Relaxed structures from a DFT study of CH3CH2OH adsorbed on Ir(111) precovered with 11.6 F per nm²

They can include metastable forms and reference structures, such as a clean host or a free molecule. Learned potentials proposed many of the starting structures, and made any amorphous part.

A slab (C2F12H6Ir96O), relaxed in rev-vdW-DF2 with the first 64 atoms held:
117
Lattice="10.9144 0 0 -5.4572 9.4522 0 0 0 27.5" pbc="T T F"
Ir 1.364 0.788 6
Ir 4.093 0.788 6
Ir 6.822 0.788 6
Ir 9.55 0.788 6
Ir 0 3.151 6
Ir 2.729 3.151 6
Ir 5.457 3.151 6
Ir 8.186 3.151 6
Ir -1.364 5.514 6
Ir 1.364 5.514 6
Ir 4.093 5.514 6
Ir 6.822 5.514 6
Ir -2.729 7.877 6
Ir 0 7.877 6
Ir 2.729 7.877 6
Ir 5.457 7.877 6
Ir 0 0 8.228
Ir 2.729 0 8.228
Ir 5.457 0 8.228
Ir 8.186 0 8.228
Ir -1.364 2.363 8.228
Ir 1.364 2.363 8.228
Ir 4.093 2.363 8.228
Ir 6.822 2.363 8.228
Ir -2.729 4.726 8.228
Ir 0 4.726 8.228
Ir 2.729 4.726 8.228
Ir 5.457 4.726 8.228
Ir -4.093 7.089 8.228
Ir -1.364 7.089 8.228
Ir 1.364 7.089 8.228
Ir 4.093 7.089 8.228
Ir 0 1.575 10.456
Ir 2.729 1.575 10.456
Ir 5.457 1.575 10.456
Ir 8.186 1.575 10.456
Ir -1.364 3.938 10.456
Ir 1.364 3.938 10.456
Ir 4.093 3.938 10.456
Ir 6.822 3.938 10.456
Ir -2.729 6.301 10.456
Ir 0 6.301 10.456
Ir 2.729 6.301 10.456
Ir 5.457 6.301 10.456
Ir -4.093 8.665 10.456
Ir -1.364 8.665 10.456
Ir 1.364 8.665 10.456
Ir 4.093 8.665 10.456
Ir 1.364 0.788 12.684
Ir 4.093 0.788 12.684
Ir 6.822 0.788 12.684
Ir 9.55 0.788 12.684
Ir 0 3.151 12.684
Ir 2.729 3.151 12.684
Ir 5.457 3.151 12.684
Ir 8.186 3.151 12.684
Ir -1.364 5.514 12.684
Ir 1.364 5.514 12.684
Ir 4.093 5.514 12.684
Ir 6.822 5.514 12.684
Ir -2.729 7.877 12.684
Ir 0 7.877 12.684
Ir 2.729 7.877 12.684
Ir 5.457 7.877 12.684
Ir 0.008 -0.001 14.948
Ir 5.443 0.005 14.915
Ir -1.341 2.371 14.917
Ir 6.812 2.37 14.915
Ir -2.722 4.727 14.945
Ir 0.01 4.72 14.933
Ir 2.739 4.699 14.915
Ir 5.46 4.727 14.949
Ir -1.367 7.09 14.938
Ir 1.363 7.076 14.873
Ir 4.117 7.09 14.914
Ir 2.743 9.443 14.891
Ir 1.373 2.352 14.951
Ir 4.095 2.358 14.953
Ir -4.087 7.087 14.953
Ir -2.731 9.451 14.954
Ir 8.185 1.556 17.032
Ir 2.711 6.321 17.028
Ir -0.022 1.573 17.099
Ir 2.739 1.573 17.103
Ir 5.499 1.552 17.096
Ir -1.358 3.929 17.094
Ir 1.383 3.949 17.095
Ir 6.84 3.914 17.096
Ir 4.09 3.953 17.097
Ir -2.718 6.297 17.09
Ir 0.039 6.313 17.108
Ir 5.433 6.304 17.094
Ir -4.097 8.663 17.1
Ir -1.335 8.656 17.092
Ir 1.39 8.653 17.058
Ir 4.058 8.663 17.101
F 5.562 1.517 19.014
F -0.061 1.576 19.004
F 2.747 1.57 18.997
F 1.393 3.928 19.019
F 6.862 3.893 19.001
F 4.078 3.975 19.003
F -2.72 6.298 18.994
F 5.4 6.304 18.999
F -4.101 8.661 18.994
F -1.361 8.662 19.001
F 4.009 8.659 19.03
F -1.277 4.025 19.052
O 0.024 6.239 19.196
H 1.358 8.617 19.15
H -0.351 5.332 19.425
H 2.106 6.187 19.486
C 1.201 6.601 19.986
C 1.269 8.089 20.153
H 0.372 8.512 20.617
H 2.185 8.372 20.688
H 1.097 6.08 20.95

A slab (C2F12H6Ir96O), relaxed in rev-vdW-DF2 with the first 64 atoms held:
117
Lattice="10.9144 0 0 -5.4572 9.4522 0 0 0 27.5" pbc="T T F"
Ir 1.364 0.788 6
Ir 4.093 0.788 6
Ir 6.822 0.788 6
Ir 9.55 0.788 6
Ir 0 3.151 6
Ir 2.729 3.151 6
Ir 5.457 3.151 6
Ir 8.186 3.151 6
Ir -1.364 5.514 6
Ir 1.364 5.514 6
Ir 4.093 5.514 6
Ir 6.822 5.514 6
Ir -2.729 7.877 6
Ir 0 7.877 6
Ir 2.729 7.877 6
Ir 5.457 7.877 6
Ir 0 0 8.228
Ir 2.729 0 8.228
Ir 5.457 0 8.228
Ir 8.186 0 8.228
Ir -1.364 2.363 8.228
Ir 1.364 2.363 8.228
Ir 4.093 2.363 8.228
Ir 6.822 2.363 8.228
Ir -2.729 4.726 8.228
Ir 0 4.726 8.228
Ir 2.729 4.726 8.228
Ir 5.457 4.726 8.228
Ir -4.093 7.089 8.228
Ir -1.364 7.089 8.228
Ir 1.364 7.089 8.228
Ir 4.093 7.089 8.228
Ir 0 1.575 10.456
Ir 2.729 1.575 10.456
Ir 5.457 1.575 10.456
Ir 8.186 1.575 10.456
Ir -1.364 3.938 10.456
Ir 1.364 3.938 10.456
Ir 4.093 3.938 10.456
Ir 6.822 3.938 10.456
Ir -2.729 6.301 10.456
Ir 0 6.301 10.456
Ir 2.729 6.301 10.456
Ir 5.457 6.301 10.456
Ir -4.093 8.665 10.456
Ir -1.364 8.665 10.456
Ir 1.364 8.665 10.456
Ir 4.093 8.665 10.456
Ir 1.364 0.788 12.684
Ir 4.093 0.788 12.684
Ir 6.822 0.788 12.684
Ir 9.55 0.788 12.684
Ir 0 3.151 12.684
Ir 2.729 3.151 12.684
Ir 5.457 3.151 12.684
Ir 8.186 3.151 12.684
Ir -1.364 5.514 12.684
Ir 1.364 5.514 12.684
Ir 4.093 5.514 12.684
Ir 6.822 5.514 12.684
Ir -2.729 7.877 12.684
Ir 0 7.877 12.684
Ir 2.729 7.877 12.684
Ir 5.457 7.877 12.684
Ir 2.714 0.005 14.919
Ir 5.46 0.015 14.881
Ir 8.208 0.009 14.924
Ir 4.102 2.36 14.948
Ir -2.724 4.718 14.949
Ir 0.01 4.71 14.934
Ir 2.738 4.697 14.912
Ir 5.464 4.72 14.949
Ir -4.084 7.084 14.948
Ir -1.367 7.07 14.902
Ir 1.366 7.081 14.871
Ir 4.117 7.095 14.915
Ir -1.355 2.359 14.955
Ir 1.368 2.356 14.952
Ir 6.833 2.362 14.95
Ir -5.451 9.45 14.954
Ir 2.707 6.317 17.022
Ir -1.326 8.648 17.024
Ir 2.755 1.549 17.099
Ir 5.467 1.533 17.099
Ir 0.01 1.567 17.104
Ir 8.188 1.555 17.105
Ir -1.346 3.947 17.097
Ir 4.087 3.95 17.095
Ir 6.83 3.933 17.098
Ir 1.386 3.952 17.096
Ir -2.702 6.316 17.092
Ir 0.028 6.329 17.113
Ir 5.44 6.303 17.092
Ir 1.353 8.633 17.053
Ir 4.07 8.639 17.102
Ir -4.062 8.657 17.1
F 2.774 1.523 19.002
F 5.463 1.46 19.016
F 8.186 1.536 19.012
F 0.012 1.564 19
F 6.834 3.932 18.994
F -1.271 4.036 19.049
F 1.4 3.955 19.022
F 4.074 3.97 19
F -2.688 6.342 19.006
F 5.413 6.3 18.997
F 4.034 8.595 19.02
F -4.039 8.654 19.002
H 1.406 8.657 19.107
O -0.008 6.277 19.214
H -0.362 5.362 19.442
H 2.065 6.245 19.584
C 1.142 6.679 20.023
C 1.186 8.175 20.112
H 0.243 8.615 20.461
H 2.033 8.514 20.724
H 0.996 6.217 21.011

A slab (C2F12H6Ir96O), relaxed in rev-vdW-DF2 with the first 64 atoms held:
117
Lattice="10.9144 0 0 -5.4572 9.4522 0 0 0 27.5" pbc="T T F"
Ir 1.364 0.788 6
Ir 4.093 0.788 6
Ir 6.822 0.788 6
Ir 9.55 0.788 6
Ir 0 3.151 6
Ir 2.729 3.151 6
Ir 5.457 3.151 6
Ir 8.186 3.151 6
Ir -1.364 5.514 6
Ir 1.364 5.514 6
Ir 4.093 5.514 6
Ir 6.822 5.514 6
Ir -2.729 7.877 6
Ir 0 7.877 6
Ir 2.729 7.877 6
Ir 5.457 7.877 6
Ir 0 0 8.228
Ir 2.729 0 8.228
Ir 5.457 0 8.228
Ir 8.186 0 8.228
Ir -1.364 2.363 8.228
Ir 1.364 2.363 8.228
Ir 4.093 2.363 8.228
Ir 6.822 2.363 8.228
Ir -2.729 4.726 8.228
Ir 0 4.726 8.228
Ir 2.729 4.726 8.228
Ir 5.457 4.726 8.228
Ir -4.093 7.089 8.228
Ir -1.364 7.089 8.228
Ir 1.364 7.089 8.228
Ir 4.093 7.089 8.228
Ir 0 1.575 10.456
Ir 2.729 1.575 10.456
Ir 5.457 1.575 10.456
Ir 8.186 1.575 10.456
Ir -1.364 3.938 10.456
Ir 1.364 3.938 10.456
Ir 4.093 3.938 10.456
Ir 6.822 3.938 10.456
Ir -2.729 6.301 10.456
Ir 0 6.301 10.456
Ir 2.729 6.301 10.456
Ir 5.457 6.301 10.456
Ir -4.093 8.665 10.456
Ir -1.364 8.665 10.456
Ir 1.364 8.665 10.456
Ir 4.093 8.665 10.456
Ir 1.364 0.788 12.684
Ir 4.093 0.788 12.684
Ir 6.822 0.788 12.684
Ir 9.55 0.788 12.684
Ir 0 3.151 12.684
Ir 2.729 3.151 12.684
Ir 5.457 3.151 12.684
Ir 8.186 3.151 12.684
Ir -1.364 5.514 12.684
Ir 1.364 5.514 12.684
Ir 4.093 5.514 12.684
Ir 6.822 5.514 12.684
Ir -2.729 7.877 12.684
Ir 0 7.877 12.684
Ir 2.729 7.877 12.684
Ir 5.457 7.877 12.684
Ir -0.004 0.008 14.916
Ir 2.742 0.007 14.918
Ir 5.451 0.007 14.919
Ir 8.197 0.008 14.925
Ir 1.369 2.354 14.946
Ir -2.72 4.72 14.949
Ir 0.007 4.714 14.934
Ir 2.738 4.699 14.911
Ir 5.462 4.716 14.947
Ir -1.365 7.089 14.932
Ir 1.365 7.084 14.874
Ir 4.115 7.093 14.911
Ir 6.829 7.069 14.917
Ir -1.36 2.365 14.951
Ir 4.103 2.363 14.952
Ir 6.829 2.358 14.954
Ir 2.714 6.317 17.024
Ir -4.091 8.658 17.036
Ir 0.015 1.55 17.099
Ir 2.729 1.555 17.101
Ir 5.472 1.55 17.1
Ir 8.194 1.554 17.103
Ir -1.347 3.947 17.094
Ir 1.384 3.947 17.092
Ir 6.831 3.936 17.101
Ir 4.087 3.955 17.093
Ir -2.729 6.318 17.088
Ir 0.034 6.314 17.107
Ir 5.448 6.315 17.093
Ir 1.379 8.631 17.06
Ir 4.097 8.64 17.099
Ir -1.36 8.653 17.088
F 0.025 1.524 19.003
F 2.722 1.529 19.003
F 5.48 1.526 19.006
F 8.195 1.535 19.01
F 1.393 3.937 19.019
F 6.836 3.936 18.997
F -1.271 4.038 19.045
F 4.07 3.985 18.999
F -2.743 6.341 19.001
F 5.439 6.333 19.006
F 4.092 8.608 19.026
F -1.419 8.658 19.006
H 1.406 8.645 19.072
O 0.031 6.259 19.199
H -0.329 5.348 19.437
H 2.113 6.205 19.494
C 1.209 6.644 19.973
C 1.284 8.137 20.089
H 0.381 8.588 20.513
H 2.196 8.445 20.619
H 1.1 6.167 20.959
